Relaxed structures from a DFT study of a regular Si-O bond near the interface of amorphous HfO2 on amorphous SiO2

They can include metastable forms and reference structures, such as a clean host or a free molecule. Learned potentials proposed many of the starting structures, and made any amorphous part.

A reaction's end (H2Hf40O150Si35), relaxed in HSE06:
227
Lattice="11 0 0 0 11 0 0 0 24.3671" pbc="T T T"
O 7.019 3.696 0.069
Si 7.979 2.386 0.187
Hf 8.035 7.362 0.155
Hf 3.325 10.777 0.218
O 1.197 3.278 0.557
O 0.802 8.762 0.565
O 7.015 1.273 0.931
Hf 4.331 7.613 0.893
O 9.293 2.819 1.075
Hf 10.59 4.628 1.148
O 6.242 8.026 1.214
O 1.657 0.276 1.275
O 9.023 8.723 1.404
Hf 10.83 10.425 1.386
O 8.722 5.842 1.504
Hf 7.261 10.095 1.479
O 3.994 0.912 1.865
O 3.471 9.303 1.858
O 9.007 0.153 1.97
Hf 2.236 2.115 2.06
O 0.657 5.869 2.285
O 4.163 3.399 2.526
O 3.446 6.72 2.467
Hf 5.649 1.97 2.699
O 0.153 1.386 2.893
O 5.837 10.811 2.927
O 7.375 3.025 2.976
O 0.197 9.132 2.99
Hf 9.236 1.887 3.097
O 9.82 4.126 3.222
Hf 7.909 4.974 3.227
Hf 1.628 7.632 3.218
O 7.537 9.147 3.301
O 1.504 3.454 3.402
Hf 9.332 8.293 3.409
Hf 3.726 10.471 3.489
O 5.991 5.519 3.638
Hf 4.021 5.107 3.677
O 2.541 1.021 3.906
Hf 0.396 4.987 4.32
O 8.351 6.68 4.338
O 8.181 0.598 4.357
O 10.921 7.105 4.395
O 2.754 8.771 4.445
O 5.344 1.701 4.627
O 2.199 5.985 4.582
Hf 6.672 10.109 4.845
Hf 1.122 1.976 4.986
O 10.002 2.324 5.161
O 4.683 10.178 5.204
O 3.89 3.901 5.32
O 9.286 9.094 5.309
O 7.66 4.437 5.436
O 6.151 8.184 5.452
O 4.489 6.3 5.568
O 0.288 0.168 5.682
Hf 6.555 6.239 5.697
O 1.281 3.88 5.81
O 10.189 5.299 6.013
Hf 9.204 0.347 6.072
Hf 4.122 8.377 6.123
Hf 9.835 7.3 6.207
Hf 4.452 2.213 6.34
O 2.43 1.651 6.608
Hf 9.1 3.622 6.569
Hf 2.758 5.158 6.581
O 7.307 10.661 6.687
O 8.384 1.841 7.147
O 8.064 6.793 7.064
O 0.464 8.042 7.123
Hf 0.828 10.082 7.225
O 2.776 9.709 7.338
O 3.162 7.021 7.446
O 4.891 0.568 7.525
O 5.922 2.89 7.588
O 9.813 10.326 7.759
O 3.432 3.691 7.931
O 5.08 8.748 7.884
O 0.02 3.054 8.009
O 1.262 5.516 8.021
O 5.845 5.774 8.071
Hf 6.772 0.983 8.221
Hf 1.838 2.248 8.498
O 8.82 4.262 8.471
O 0.902 0.461 8.68
Hf 1.678 7.419 8.783
Hf 4.03 10.339 8.933
Hf 7.802 6.036 8.952
Hf 5.126 4.01 9.232
Hf 10.837 4.638 9.232
O 9.801 6.5 9.259
Hf 4.909 7.371 9.323
O 3.337 1.273 9.498
O 8.437 1.118 9.638
O 0.43 8.943 9.58
O 6.099 10.447 9.572
O 3.194 8.488 9.654
Hf 10.106 10.809 9.727
O 6.936 7.602 9.798
O 3.82 5.783 9.923
O 5.977 2.206 10.041
O 6.891 4.621 10.179
O 1.401 3.551 10.274
O 1.088 6.276 10.485
Hf 7.987 2.903 10.575
O 9.072 9.279 10.653
O 9.848 3.704 10.884
Hf 10.416 7.678 10.89
O 4 3.637 10.999
Hf 7.057 9.355 10.976
O 10.852 0.937 11.11
O 5.131 8.336 11.282
O 3.907 10.583 11.257
Hf 4.204 1.666 11.382
Hf 2.613 5.074 11.44
Hf 0.289 2.635 11.889
O 8.97 6.642 11.88
Si 4.188 9.305 12.199
O 7.311 10.883 12.156
O 2.384 1.895 12.34
O 7.862 2.418 12.432
O 0.364 7.869 12.575
O 5.434 1.573 12.902
Si 6.993 1.184 13.044
O 1.038 4.362 12.977
O 3.505 5.906 13
O 7.273 8.207 12.973
O 2.927 8.706 13.01
Si 8.397 7.042 13.309
H 9.652 10.283 13.326
O 5.213 9.73 13.414
H 10.108 10.78 13.639
Si 1.859 1.439 13.837
O 0.336 1.93 13.772
O 1.962 10.866 13.99
O 7.71 5.843 14.135
Si 0.066 7.603 14.125
Si 6.179 8.668 14.141
O 9.662 4.176 14.284
O 9.46 7.762 14.3
Si 0.259 4.576 14.433
Si 4.339 6.044 14.367
O 5.379 7.306 14.409
Si 2.298 9.361 14.367
O 7.434 0.914 14.574
O 5.076 4.614 14.602
O 0.456 6.152 14.675
O 2.805 2.16 14.904
O 0.964 8.664 14.931
Si 8.406 4.774 15.142
O 7.064 9.381 15.29
O 3.375 9.327 15.567
O 7.23 3.818 15.746
O 3.495 6.301 15.744
Si 7.661 10.853 15.746
O 0.716 3.892 15.823
Si 5.613 3.915 15.966
O 4.952 2.464 16.276
O 9.198 10.919 16.276
Si 3.404 2.011 16.392
O 9.104 5.499 16.402
O 3.114 0.53 16.933
O 0.304 1.451 16.852
O 6.808 0.275 17.041
Si 0.902 2.958 17.121
Si 3.353 9.955 17.05
O 5.079 4.825 17.215
Si 4.229 6.217 17.193
O 2.503 2.934 17.374
O 5.366 7.341 17.434
Si 10.012 0.673 17.464
O 4.763 9.815 17.743
Si 8.954 5.74 17.981
O 2.352 9.106 17.987
O 9.156 1.822 18.249
Si 6.161 10.381 18.195
O 3.126 6.521 18.337
O 7.662 6.587 18.283
O 0.173 3.474 18.479
O 10.233 6.549 18.516
Si 6.459 7.542 18.606
O 7.02 9.059 18.561
O 10.399 10.602 18.616
O 8.732 4.349 18.754
Si 2.607 7.9 19.047
Si 9.699 3.115 19.07
O 5.976 0.291 19.492
O 1.236 7.59 19.77
Si 10.692 7.234 19.895
O 5.896 7.142 20.071
Si 9.903 10.214 20.112
O 3.645 8.4 20.2
O 9.894 8.607 20.226
O 8.423 10.772 20.418
Si 7.022 0.518 20.679
O 9.669 2.888 20.685
O 7.207 2.102 20.809
O 10.48 6.181 21.112
Si 4.715 7.569 21.089
O 10.899 10.902 21.191
Si 8.353 2.869 21.639
O 3.93 6.289 21.687
O 7.801 4.335 22.008
O 6.339 10.958 22.017
O 5.399 8.495 22.251
Si 0.432 0.351 22.639
O 1.001 1.884 22.585
O 1.015 7.536 22.636
O 5.195 4.24 22.657
Si 10.655 6.599 22.669
O 2.591 4.127 22.771
Si 3.871 5.157 22.86
Si 6.138 9.727 23.004
O 1.734 10.304 22.952
O 8.537 2.066 23.05
Si 6.679 4.639 23.146
O 9.406 7.457 23.148
Si 1.97 2.82 23.506
O 6.77 6.163 23.573
Si 1.585 8.707 23.551
O 10.771 5.357 23.708
O 3.18 8.636 23.85
O 7.503 9.341 23.784
O 10.463 0.065 23.865
O 3.095 1.818 24.108
O 3.922 5.939 24.263
O 5.272 10.277 24.275

A reaction's end (H2Hf40O150Si35), relaxed in HSE06:
227
Lattice="11 0 0 0 11 0 0 0 24.3671" pbc="T T T"
O 7.02 3.683 0.086
Si 7.985 2.373 0.187
Hf 8.032 7.346 0.164
Hf 3.328 10.769 0.203
O 1.212 3.274 0.553
O 0.815 8.76 0.576
O 7.022 1.254 0.922
Hf 4.332 7.608 0.883
O 9.3 2.799 1.076
Hf 10.589 4.612 1.131
O 6.243 8.013 1.226
O 1.671 0.272 1.27
O 9.021 8.699 1.411
Hf 10.842 10.43 1.405
O 8.727 5.814 1.487
Hf 7.262 10.076 1.483
O 3.465 9.288 1.845
O 4 0.898 1.854
O 9.005 0.132 1.98
Hf 2.25 2.109 2.053
O 0.659 5.847 2.271
O 4.155 3.377 2.52
O 3.446 6.706 2.457
Hf 5.65 1.952 2.695
O 0.148 1.344 2.886
O 5.832 10.793 2.924
O 7.376 3.001 2.97
O 0.197 9.12 2.995
Hf 9.234 1.865 3.099
O 9.82 4.106 3.213
Hf 7.911 4.953 3.211
Hf 1.62 7.613 3.2
O 7.537 9.136 3.307
O 1.496 3.426 3.398
Hf 9.33 8.281 3.409
Hf 3.72 10.454 3.473
O 5.987 5.492 3.623
Hf 4.015 5.095 3.667
O 2.543 1.006 3.9
Hf 0.397 4.962 4.309
O 8.347 6.659 4.316
O 8.174 0.581 4.364
O 10.916 7.08 4.377
O 2.747 8.754 4.428
O 5.347 1.679 4.623
O 2.194 5.966 4.575
Hf 6.658 10.095 4.841
Hf 1.121 1.945 4.986
O 10.002 2.297 5.151
O 4.667 10.162 5.197
O 3.892 3.878 5.313
O 9.291 9.072 5.312
O 7.656 4.413 5.415
O 6.135 8.161 5.426
O 4.473 6.284 5.536
O 0.281 0.145 5.697
Hf 6.546 6.212 5.676
O 1.287 3.854 5.804
O 10.19 5.269 5.995
Hf 9.198 0.316 6.076
Hf 4.111 8.357 6.092
Hf 9.842 7.27 6.191
Hf 4.448 2.186 6.335
Hf 9.091 3.595 6.548
O 2.424 1.623 6.609
Hf 2.763 5.122 6.574
O 7.296 10.636 6.683
O 8.064 6.765 7.024
O 0.477 8.005 7.096
O 8.389 1.812 7.155
Hf 0.802 10.052 7.247
O 2.744 9.65 7.361
O 4.875 0.545 7.526
O 3.233 6.969 7.479
O 5.924 2.854 7.577
O 5.068 8.759 7.83
O 9.79 10.286 7.77
O 3.433 3.658 7.927
O 0.026 3.046 7.997
O 1.266 5.507 8.02
O 5.844 5.722 8.006
Hf 6.762 0.952 8.213
O 8.825 4.252 8.433
Hf 1.83 2.225 8.498
O 0.865 0.456 8.686
Hf 1.706 7.413 8.752
Hf 7.803 6.015 8.904
Hf 4.022 10.307 8.938
Hf 5.134 3.977 9.23
Hf 10.824 4.613 9.226
Hf 4.897 7.332 9.222
O 9.783 6.479 9.255
O 3.315 1.225 9.506
O 0.462 8.929 9.534
O 8.42 1.055 9.649
O 6.886 7.632 9.613
O 6.079 10.411 9.562
O 3.235 8.453 9.663
Hf 10.095 10.764 9.746
O 3.88 5.735 9.926
O 5.974 2.172 10.03
O 6.907 4.595 10.159
O 1.399 3.54 10.268
O 1.156 6.308 10.484
Hf 7.972 2.841 10.586
O 9.082 9.183 10.657
O 9.842 3.607 10.838
Hf 10.502 7.651 10.892
Hf 7.05 9.288 10.925
O 3.998 3.595 10.996
O 10.835 0.88 11.14
O 3.899 10.547 11.305
Hf 4.18 1.621 11.389
Hf 2.646 5.053 11.438
O 5.17 8.348 11.397
Hf 0.291 2.595 11.888
O 9.557 6.219 11.999
O 7.354 7.274 12.124
O 7.261 10.789 12.164
O 2.369 1.85 12.344
Si 4.201 9.313 12.308
O 7.869 2.319 12.434
H 6.448 7.124 12.424
O 0.36 8.154 12.555
O 5.427 1.552 12.89
Si 6.966 1.106 13.049
O 1.071 4.336 12.966
O 3.584 5.896 12.974
Si 8.538 6.692 13.125
O 2.926 8.668 13.08
H 7.343 8.813 13.539
O 5.107 9.808 13.589
O 0.323 1.908 13.771
Si 1.841 1.416 13.851
Si 10.963 7.691 14.04
O 1.959 10.85 14.034
O 7.774 5.652 14.078
O 9.321 7.766 14.09
O 9.708 4.058 14.347
Si 4.414 6.081 14.341
O 5.499 7.33 14.311
Si 0.271 4.601 14.399
Si 6.16 8.833 14.352
Si 2.238 9.331 14.411
O 0.344 6.204 14.514
O 7.362 0.858 14.597
O 5.142 4.652 14.616
O 2.779 2.185 14.897
O 0.862 8.672 14.956
Si 8.444 4.669 15.179
O 3.282 9.286 15.642
O 3.56 6.373 15.7
O 6.822 9.502 15.676
O 7.241 3.768 15.816
O 0.789 4.021 15.818
Si 7.566 10.957 15.902
Si 5.62 3.934 15.992
O 9.136 0.01 16.33
O 4.913 2.503 16.287
Si 3.365 2.047 16.391
O 9.124 5.474 16.401
O 0.254 1.569 16.834
O 3.042 0.567 16.916
Si 0.889 3.06 17.112
Si 3.303 10 17.084
O 6.802 0.486 17.221
O 5.091 4.881 17.217
Si 4.244 6.276 17.174
O 2.485 2.978 17.384
O 5.357 7.417 17.43
Si 9.985 0.778 17.484
O 4.734 9.923 17.743
Si 8.961 5.809 17.964
O 2.328 9.174 18.068
O 7.695 6.72 18.181
O 9.142 1.929 18.273
O 3.112 6.57 18.291
Si 6.109 10.48 18.267
O 0.15 3.591 18.461
O 10.252 6.607 18.489
Si 6.468 7.618 18.587
O 6.973 9.152 18.605
O 10.401 10.707 18.628
O 8.71 4.458 18.804
Si 9.69 3.22 19.086
Si 2.611 7.923 19.062
O 5.887 0.304 19.618
O 1.256 7.584 19.804
Si 10.699 7.271 19.885
O 5.933 7.143 20.045
Si 9.893 10.265 20.104
O 3.678 8.393 20.198
O 9.91 8.655 20.188
O 8.403 10.804 20.406
Si 7.014 0.553 20.727
O 9.68 2.963 20.697
O 7.221 2.137 20.817
O 10.455 6.212 21.092
Si 4.758 7.565 21.075
O 10.874 10.928 21.208
Si 8.365 2.905 21.648
O 3.979 6.282 21.678
O 7.801 4.362 22.036
O 6.392 0.007 22.1
O 5.438 8.514 22.223
O 1 1.885 22.59
O 1 7.531 22.642
Si 0.424 0.356 22.653
O 5.193 4.22 22.676
Si 10.641 6.594 22.658
O 2.594 4.125 22.756
Si 3.877 5.154 22.853
O 8.553 2.082 23.048
Si 6.159 9.729 23.017
O 1.722 10.3 22.951
O 9.389 7.443 23.146
Si 6.67 4.633 23.172
Si 1.98 2.818 23.499
O 6.735 6.158 23.605
Si 1.582 8.701 23.552
O 10.763 5.341 23.686
O 3.182 8.63 23.83
O 7.514 9.326 23.8
O 10.463 0.069 23.886
O 3.107 1.811 24.091
O 3.904 5.938 24.254
O 5.274 10.242 24.291
